Relaxed crystal structures

BiRhO3 (R-3), relaxed in r2SCAN:
{"group": "R-3", "cell": {"a": 5.267, "c": 18.992}, "sites": [["Bi", "6c", 0, 0, 0.392], ["Rh", "6c", 0, 0, 0.1664], ["O", "18f", 0.3324, 0.0274, 0.226]]}

KBiCo2O6 (P312), relaxed in r2SCAN:
{"group": "P312", "cell": {"a": 5.16, "c": 6.467}, "sites": [["Bi", "1a", 0, 0, 0], ["Co", "1c", "1/3", "2/3", 0], ["Co", "1e", "2/3", "1/3", 0], ["K", "1d", "1/3", "2/3", 0.5], ["O", "6l", 0.365, -0.0006, 0.1551]]}

KBiCo2O6 (P-31m), no spin, relaxed in r2SCAN:
{"group": "P-31m", "cell": {"a": 5.131, "c": 6.699}, "sites": [["Bi", "1a", 0, 0, 0], ["Co", "2c", "1/3", "2/3", 0], ["K", "1b", 0, 0, 0.5], ["O", "6k", 0.3642, 0, 0.1521]]}

KBiCo2O6 (C2/m), no spin, relaxed in r2SCAN:
{"group": "C2/m", "cell": {"a": 5.189, "b": 8.879, "c": 6.636, "beta": 102.5}, "sites": [["Bi", "2a", 0, 0, 0], ["Co", "4g", 0, 0.3333, 0], ["K", "2d", 0, 0.5, 0.5], ["O", "4i", 0.6781, 0, 0.1537], ["O", "8j", 0.2279, 0.1816, 0.1558]]}

RbBiCo2O6 (R-3), relaxed in r2SCAN:
{"group": "R-3", "cell": {"a": 5.166, "c": 20.384}, "sites": [["Bi", "3a", 0, 0, 0], ["Co", "6c", 0, 0, 0.3327], ["Rb", "3b", 0, 0, 0.5], ["O", "18f", 0.3643, -0.0015, 0.0491]]}

CsBiCo2O6 (R-3), relaxed in r2SCAN:
{"group": "R-3", "cell": {"a": 5.17, "c": 21.563}, "sites": [["Bi", "3a", 0, 0, 0], ["Co", "6c", 0, 0, 0.333], ["Cs", "3b", 0, 0, 0.5], ["O", "18f", 0.3647, -0.0005, 0.0464]]}

RbBiRh2O6 (R-3), relaxed in r2SCAN:
{"group": "R-3", "cell": {"a": 5.475, "c": 20.268}, "sites": [["Bi", "3a", 0, 0, 0], ["Rh", "6c", 0, 0, 0.3324], ["Rb", "3b", 0, 0, 0.5], ["O", "18f", 0.3537, -0.003, 0.0502]]}

RbBiSc2O6 (R-3), relaxed in r2SCAN:
{"group": "R-3", "cell": {"a": 5.561, "c": 20.432}, "sites": [["Bi", "3a", 0, 0, 0], ["Sc", "6c", 0, 0, 0.3247], ["Rb", "3b", 0, 0, 0.5], ["O", "18f", 0.3259, -0.0118, 0.0509]]}

Bi2O2Se (I4/mmm), relaxed in PBEsol:
{"group": "I4/mmm", "cell": {"a": 3.873, "c": 12.15}, "sites": [["Bi", "4e", 0, 0, 0.3541], ["O", "4d", 0, 0.5, 0.25], ["Se", "2a", 0, 0, 0]]}

KBiIr2O6 (R-3), relaxed in r2SCAN:
{"group": "R-3", "cell": {"a": 5.58, "c": 19.153}, "sites": [["Bi", "3a", 0, 0, 0], ["Ir", "6c", 0, 0, 0.3318], ["K", "3b", 0, 0, 0.5], ["O", "18f", 0.3564, -0.0047, 0.0517]]}

RbBiRh2O6 (R-3), relaxed in PBEsol:
{"group": "R-3", "cell": {"a": 5.476, "c": 20.072}, "sites": [["Bi", "3a", 0, 0, 0], ["Rh", "6c", 0, 0, 0.3323], ["Rb", "3b", 0, 0, 0.5], ["O", "18f", 0.3579, -0.0032, 0.0504]]}
